Relaxed structures from a DFT study of interstitial O near the interface of amorphous Al2O3 on amorphous InGa3Zn2O8

They can include metastable forms and reference structures, such as a clean host or a free molecule. Learned potentials proposed many of the starting structures, and made any amorphous part.

A periodic cell (Al104Ga60In20O317Zn40, charge +1, net moment 1 μB), relaxed in HSE06:
541
Lattice="11 11 0 -11 11 0 0 0 25.3497" pbc="T T T"
O 5.465 6.872 0.021
Ga -2.671 3.885 0.195
O -3.162 9.36 0.214
O 0.348 20.918 0.243
O 0.215 9.895 0.255
Ga -2.588 14.877 0.254
In 2.446 3.817 0.395
In 2.543 14.936 0.422
O -5.413 7.195 0.67
Zn -3.493 11.285 0.701
Zn 7.7 11.426 0.73
Zn -7.386 11.659 0.676
Zn 3.568 11.716 0.676
Ga -1.463 9.061 0.937
Ga -1.338 20.127 0.865
Ga 3.156 7.219 1.032
Ga -5.576 15.994 0.954
Ga 5.55 16.261 0.966
Ga 3.475 18.355 0.983
O 3.598 5.394 1.145
O -2.021 16.443 1.149
O -2.134 5.441 1.156
In -0.13 6.149 1.217
O 1.359 7.692 1.175
O -5.227 14.109 1.206
O 5.791 14.243 1.204
O 3.694 16.484 1.152
In -0.003 17.202 1.248
O 1.544 18.722 1.175
O -2.063 2.809 1.592
O -1.971 13.784 1.601
Zn -0.011 13.848 1.65
O 0.328 0.99 1.725
Zn -0.12 2.858 1.684
O -7.7 10.104 1.739
O 3.224 10.136 1.71
O 0.341 11.938 1.741
O -8.017 13.278 1.678
O 2.934 13.322 1.675
O 6.537 8.386 1.786
Zn -9.543 9.675 1.891
Zn 1.366 9.875 1.871
O -2.057 10.534 2.147
O 9.019 10.524 2.131
O -4.763 11.318 2.188
O 6.358 11.422 2.155
O 0.68 4.469 2.338
O -1.177 7.777 2.335
O 0.76 15.466 2.325
O -1.154 18.814 2.268
O 3.876 7.749 2.649
Ga 6.059 13.136 2.608
O -5.021 16.63 2.641
Ga -4.989 13.046 2.656
O -5.012 5.549 2.804
Zn -2.752 6.405 2.788
O -7.067 7.824 2.771
Zn -2.713 17.226 2.782
O -3.779 8.012 3.104
Ga -0.76 11.382 3.148
Ga 5.641 7.463 3.243
Ga 10.299 11.369 3.153
Zn -2.321 3.679 3.264
In 7.302 9.93 3.312
Zn -2.211 14.499 3.338
Ga -5.403 7.309 3.389
Ga 3.806 9.853 3.396
Ga -7.149 9.871 3.461
In -3.734 10.007 3.492
Ga -8.175 13.026 3.466
Ga 2.834 13.028 3.465
O 0.34 9.848 3.597
O 0.38 20.828 3.581
O 7.506 7.781 3.719
O 4.649 13.565 3.841
O 0.9 17.722 3.836
O 0.951 6.725 3.888
Ga -0.293 8.069 3.949
O -3.732 13.38 3.948
O -6.357 13.585 3.858
Zn 4.757 15.603 3.909
Zn -6.162 15.681 3.903
Ga -0.343 19.079 3.921
O 7.262 13.497 3.957
Ga 1.239 4.812 4.066
O -8.126 11.355 4.133
O 2.892 11.354 4.123
Ga 1.246 15.814 4.067
O 5.427 9.549 4.2
O -1.01 1.825 4.277
O -2.305 5.238 4.304
Zn 2.826 7.098 4.27
O -1.03 12.847 4.288
O -2.276 16.095 4.323
Zn 2.748 18.145 4.272
O -5.593 9.74 4.413
O 1.723 2.938 4.565
O 3.091 5.165 4.632
O 1.75 13.951 4.577
O 3.075 16.229 4.645
O 2.949 8.908 4.946
O 8.584 10.649 4.88
O -8.061 8.907 5.019
O -2.384 10.663 4.965
O 5.041 7.155 5.057
Zn -9.403 10.337 5.115
Zn 1.604 10.334 5.101
O -5.865 7.213 5.198
Ga 8.277 12.49 5.177
Ga -2.727 12.485 5.264
Ga 5.479 13.467 5.546
O -0.975 8.019 5.627
Ga -5.538 13.468 5.563
O -5.086 15.27 5.584
O 5.885 15.276 5.625
O -0.97 19.019 5.615
O 0.508 4.691 5.811
O 0.509 15.705 5.807
Zn -0.319 2.899 5.867
Ga 4.599 8.797 5.908
Zn -0.334 13.933 5.899
Ga -6.423 8.835 5.994
O -4.398 12.149 6.135
O 6.609 12.126 6.063
In -3.202 4.962 6.197
In -3.187 15.945 6.223
Zn 4.798 5.863 6.415
O -2.276 2.834 6.481
In 2.425 3.862 6.5
O -2.263 13.825 6.529
In 2.42 14.87 6.511
Zn 4.787 16.85 6.456
Zn -0.265 6.331 6.578
Zn -0.262 17.346 6.579
In -1.909 9.546 6.719
In 9.087 9.57 6.653
O 0.597 10.291 6.692
O -6.96 13.453 6.742
O 4.036 13.455 6.714
O 0.571 21.31 6.691
O 4.538 10.404 6.889
O -6.493 10.428 7.006
O -3.927 9.169 7.25
O 7.076 9.157 7.186
O 0.952 2.478 7.445
Ga -4.725 10.806 7.401
Ga 6.293 10.803 7.351
O -1.83 5.713 7.458
O 1.315 7.058 7.473
O 0.94 13.49 7.456
O -1.809 16.707 7.47
O 1.298 18.085 7.481
O -4.693 17.005 7.633
O 3.618 5.083 7.723
O -4.704 5.989 7.689
O 4.223 8.022 7.72
O 3.572 16.094 7.739
O -6.803 8.037 7.808
Ga 0.853 8.751 7.78
Zn -9.513 11.604 7.781
Zn 1.474 11.619 7.752
Ga 0.832 19.776 7.783
O -2.142 11.247 8.099
O 8.835 11.25 8.053
Ga 4.428 12.931 8.422
O -0.887 8.844 8.476
Ga -6.571 12.923 8.454
In -2.97 13.195 8.527
In 8.04 13.21 8.47
O -0.919 19.871 8.46
Ga 3.859 9.772 8.582
Zn 2.866 6.697 8.686
In 6.179 7.821 8.748
Ga -7.162 9.776 8.688
O -4.893 12.157 8.716
O 6.11 12.171 8.654
Zn 2.833 17.693 8.707
In -4.844 7.814 8.801
O 3.152 11.712 8.825
O -8.988 9.536 8.924
O 2.058 9.485 8.909
O -7.863 11.743 8.902
Ga -5.559 15.831 8.937
O -3.883 14.99 9.04
Ga 5.472 15.823 8.992
O -3.867 3.973 9.111
Ga 0.372 2.747 9.217
Zn -2.216 5.123 9.234
Ga 0.366 13.741 9.235
Zn -2.217 16.117 9.243
O -1.352 3.212 9.516
O 5.477 9.715 9.548
O -5.539 9.697 9.641
O -1.354 14.213 9.554
O 4.476 14.295 9.64
O 0.249 0.875 9.686
Ga 9.592 10.925 9.749
O 0.268 11.867 9.694
O -6.513 14.303 9.655
O 1.615 3.957 9.841
Ga -1.401 10.943 9.804
O 4.859 6.304 9.946
Ga -1.51 7.917 9.93
O 1.594 14.959 9.864
Ga -1.512 18.91 9.906
O -6.131 6.285 9.994
O -3.227 7.322 9.986
O -3.23 18.314 9.958
Zn 1.954 11.032 10.335
O -0.937 6.24 10.355
Zn -9.085 11.067 10.387
O -0.947 17.239 10.372
Zn 6.282 11.251 10.527
O 8.217 12.002 10.54
O 2.12 6.919 10.633
Zn -4.72 11.238 10.583
O -2.784 12.015 10.573
O 2.094 17.908 10.641
Ga 3.083 3.352 10.836
Ga 3.079 14.356 10.833
O -1.203 9.478 10.998
O -1.209 20.476 10.972
In 0.74 5.423 11.165
In 0.714 16.399 11.207
O 2.996 9.799 11.341
O -8.037 9.81 11.36
O 2.448 12.745 11.495
O -8.558 12.768 11.551
In -1.864 2.587 11.652
Ga 4.442 6.364 11.75
In -1.844 13.595 11.7
Zn -3.159 17.311 11.738
Zn -3.157 6.316 11.757
Ga 4.448 17.36 11.792
Ga 2.207 8.287 11.903
Ga 2.2 19.274 11.904
O -0.033 3.557 11.982
O 3.574 4.666 12.046
O -5.676 12.016 12.093
O 5.339 12.019 12.055
O -0.015 14.536 12.073
O -2.803 15.452 12.149
O 3.574 15.657 12.053
O -2.785 4.455 12.16
O -4.915 6.907 12.438
O 6.078 6.911 12.405
Zn 3.689 11.161 12.519
Zn -7.313 11.138 12.563
O -0.682 1.12 12.84
O -0.697 12.058 12.822
Ga 1.079 12.543 12.786
Ga -1.142 20.095 12.82
Ga 1.103 1.56 12.857
Ga -1.133 9.105 12.86
O 3.504 7.459 12.973
O -2.492 7.85 12.975
O 0.642 8.325 13.002
O 3.498 18.467 12.993
O -2.499 18.844 12.951
O 0.629 19.32 12.993
O 0.628 5.65 13.284
O 0.664 16.638 13.305
Ga -4.8 12.856 13.434
Ga 6.2 12.857 13.407
Ga 6.748 8.241 13.535
O 1.988 11.068 13.504
Ga -4.247 8.243 13.563
O -9.012 11.085 13.561
O -2.956 13.101 13.627
O 8.043 13.109 13.616
Al 0.058 4.061 13.693
O -4.99 14.665 13.704
O 6.005 14.663 13.693
Al -3.167 4.087 13.845
Zn 4.138 4.147 13.783
O -4.427 10.034 13.81
O 6.582 10.034 13.787
Al -3.161 15.09 13.841
Al 0.148 15.053 13.838
Zn 4.13 15.136 13.788
O 1.376 13.793 14.047
O 1.3 2.88 14.089
Al 0.721 7.055 14.283
Al 0.723 18.058 14.277
O 9.719 10.035 14.395
O -1.262 10.022 14.452
O -1.442 4.035 14.611
Ga -1.539 11.939 14.586
Ga 9.463 11.962 14.581
O -1.455 15.024 14.608
O -3.485 5.602 14.811
Al -7.245 7.505 14.843
Al 3.764 7.491 14.801
O -3.478 16.607 14.807
O 4.238 5.712 15.034
O 4.221 16.709 15.032
O -5.208 7.618 15.114
O 5.797 7.616 15.094
O -7.611 9.306 15.115
O 3.401 9.292 15.08
Al 2.041 10.473 15.129
O -5.467 12.362 15.141
O 5.546 12.363 15.12
Al -8.967 10.486 15.196
O 2.121 6.79 15.265
O -0.642 7.282 15.34
Al -4.507 10.844 15.343
Al 6.514 10.849 15.315
O 2.106 17.805 15.281
O -0.654 18.287 15.316
O 3.329 3.442 15.518
O 3.328 14.43 15.522
Al -5.104 5.801 15.641
Al -5.092 16.789 15.638
Al -2.207 6.5 15.745
Al -2.206 17.494 15.75
Al 1.51 13.504 15.822
O -0.434 1.916 15.901
Al 1.484 2.537 15.864
Al 2.592 5.141 15.904
O -2.91 11.379 15.92
O 8.106 11.376 15.916
O -0.423 12.907 15.879
O 0.853 15.286 15.905
Al 2.556 16.129 15.869
Al -1.031 20.007 15.876
Al -1.004 8.994 15.956
O 0.735 9.646 16.033
O 0.901 4.299 16.145
O -2.693 8.224 16.101
O 2.336 11.944 16.051
O -8.68 11.985 16.065
O -2.694 19.227 16.093
O 0.671 20.68 16.062
Al -6.173 13.704 16.187
Al 4.841 13.706 16.169
Al -1.115 3.581 16.405
Al -1.119 14.569 16.391
O -5.233 9.805 16.544
O 5.785 9.818 16.517
O -5.129 15.128 16.501
O 5.863 15.137 16.496
Al 6.625 8.22 16.728
Al 4.121 9.363 16.706
Al -4.363 8.224 16.753
Al -6.9 9.358 16.762
O -1.941 5.193 16.942
O -2.836 2.882 16.955
O -6.907 7.642 17.014
O 4.146 7.666 17.04
O -2.816 13.88 16.979
O -1.941 16.186 16.952
O -4.244 6.385 17.184
O -4.239 17.382 17.181
Al -3.608 4.433 17.365
Al -3.609 15.419 17.38
Al -2.931 12.216 17.483
Al 8.073 12.224 17.478
O 2.738 5.337 17.644
O -8.078 10.206 17.635
O 2.649 16.3 17.614
O 2.998 10.195 17.657
O 4.407 12.946 17.66
O -6.61 12.957 17.683
O 1.635 2.552 17.827
Al 1.237 9.621 17.757
O 1.643 13.56 17.774
Al 1.165 20.633 17.803
Al -8.243 12.036 17.934
Al 2.784 12.024 17.909
O -0.702 9.119 18.085
Al 2.924 17.975 18.143
O -0.614 3.472 18.226
Al 1.288 4.361 18.242
Al 2.989 7.003 18.186
O -0.565 14.479 18.213
O 1.474 18.961 18.233
O -0.716 20.132 18.197
O 1.516 7.969 18.253
O -4.364 11.647 18.339
O 6.641 11.63 18.34
Al 1.27 15.339 18.339
O -4.061 8.547 18.481
O 6.933 8.555 18.45
O -1.513 11.821 18.47
O 9.438 11.823 18.526
Al 0.044 12.805 18.542
Al 0.012 1.825 18.573
O 0.229 5.741 18.602
O -10.026 11.231 18.608
O 1.023 11.2 18.591
O 0.215 16.744 18.62
Al -3.644 6.845 18.938
Al -3.658 17.855 18.922
Al -1.429 5.07 18.954
Al -0.136 7.444 18.958
Al -1.44 16.075 18.961
Al -0.167 18.456 18.969
O -3.398 4.801 19.086
O -1.897 6.879 19.088
O -3.407 15.789 19.107
O -1.92 17.872 19.082
Al -5.778 12.57 19.228
Al 5.235 12.582 19.207
Al 6.485 10.085 19.348
Al -1.413 10.255 19.325
Al -4.52 10.082 19.401
Al 9.522 10.255 19.396
O -6.195 9.384 19.618
O -7.507 11.93 19.682
O 3.501 11.948 19.671
O 3.568 6.844 19.831
O 4.889 9.35 19.771
O 3.552 17.806 19.766
O 2.021 4.268 20.054
O -4.943 6.459 20.092
O 6.08 6.479 20.119
O 6.06 13.929 20.121
O 1.97 15.245 20.07
O -2.909 10.111 20.205
O -5.008 13.972 20.182
O 0.568 1.921 20.28
O 8.011 10.02 20.272
O 0.593 12.881 20.256
Al 1.135 11.131 20.476
Al -9.941 11.174 20.488
Al 6.234 15.717 20.51
Al -6.003 7.853 20.601
O -8.848 9.742 20.569
O -5.154 11.499 20.622
O 5.791 11.494 20.632
Al -4.741 15.749 20.565
O -1.126 4.715 20.679
O 0.296 7.511 20.679
Al 5.022 7.833 20.725
O 2.286 9.734 20.662
O -0.417 10.303 20.747
Al -7.174 10.443 20.662
Al 3.944 10.533 20.707
O -1.144 15.723 20.692
O 0.254 18.514 20.692
Al 3.027 5.521 20.84
Al 3.024 16.503 20.806
O -0.5 21.386 20.814
Al 1.423 3.072 21.227
Al 1.398 14.035 21.247
O 4.446 15.597 21.369
Al 0.127 5.839 21.524
O -4.662 8.655 21.546
Al 6.656 12.847 21.48
Al -4.344 12.852 21.481
Al 0.12 16.85 21.536
Al 1.802 19.162 21.52
O 4.487 4.752 21.553
Al 1.839 8.13 21.562
O -7.324 8.246 21.847
O 1.873 6.25 21.944
O 6.322 8.485 21.852
Al -3.286 9.601 21.858
O 1.885 17.266 21.912
O -3.734 4.883 22.017
O 3.724 8.073 22.015
Al 7.673 9.544 21.956
O -2.681 13.396 21.985
O 8.334 13.361 21.961
Al -2.051 4.225 22.132
O -3.735 15.965 22.112
Al -2.036 15.253 22.171
O -9.876 11.407 22.281
O 1.116 11.384 22.273
O 2.773 13.43 22.258
O -8.203 13.488 22.262
O 0.519 4 22.387
O 0.5 14.992 22.395
O -6.992 10.945 22.452
O 4.04 10.897 22.548
Al -0.275 10.17 22.564
Al 4.205 14.4 22.647
Al -0.276 21.198 22.606
O -1.813 9.065 22.688
Al -6.768 14.418 22.694
O -1.793 20.065 22.713
O -1.135 6.042 22.762
O -3.791 11.115 22.836
O 5.694 13.467 22.838
O -1.158 17.056 22.776
O 7.195 11.124 22.855
O -5.292 13.464 22.858
O 0.897 8.818 23.045
Al -8.408 11.849 23.026
O 0.918 19.842 23.028
Al 2.578 11.807 23.055
Al -4.369 5.775 23.415
O -5.928 6.416 23.355
Al -6.713 7.93 23.443
Al -2.477 12.362 23.445
Al 8.538 12.38 23.445
Al -1.699 7.483 23.517
Al -5.528 10.805 23.475
Al 4.3 8.16 23.628
Al 5.511 10.893 23.603
Al -4.182 16.812 23.598
Al -1.64 18.515 23.574
O -0.974 11.482 23.83
O -1.678 3.783 23.927
O 10.053 11.521 23.87
Al 0.077 4.001 24.047
O 5.166 6.549 23.968
O -3.367 7.121 24
O -1.672 14.791 23.952
O -5.538 9.152 24.099
Al 0.098 14.961 24.071
O -3.28 18.189 24.205
O 5.505 9.262 24.347
O 4.093 14.538 24.402
O -6.851 14.541 24.459
O -8.017 8.03 24.621
O 2.919 8.056 24.707
O 2.13 11.536 24.698
O -8.813 11.628 24.687
Al -5.205 13.55 24.749
O -4.336 4.593 24.797
Al 1.05 8.397 24.791
O 7.585 12.976 24.833
Al 5.751 13.671 24.762
Al 1.172 19.395 24.764
O -5.816 11.843 24.875
O 5.14 11.968 24.928
O -3.403 12.896 24.869
O -4.277 15.537 24.861
O 0.949 5.176 25.008
O -0.727 7.704 24.98
Al -4.365 8.198 25.027
O 0.975 16.142 25.016
O -0.583 18.705 24.978
O 0.57 2.633 25.075
O 0.534 13.573 25.06
Al 0.471 0.776 25.21
Al 0.409 11.746 25.182
Al 6.778 8.373 25.319
O 8.089 9.58 25.335
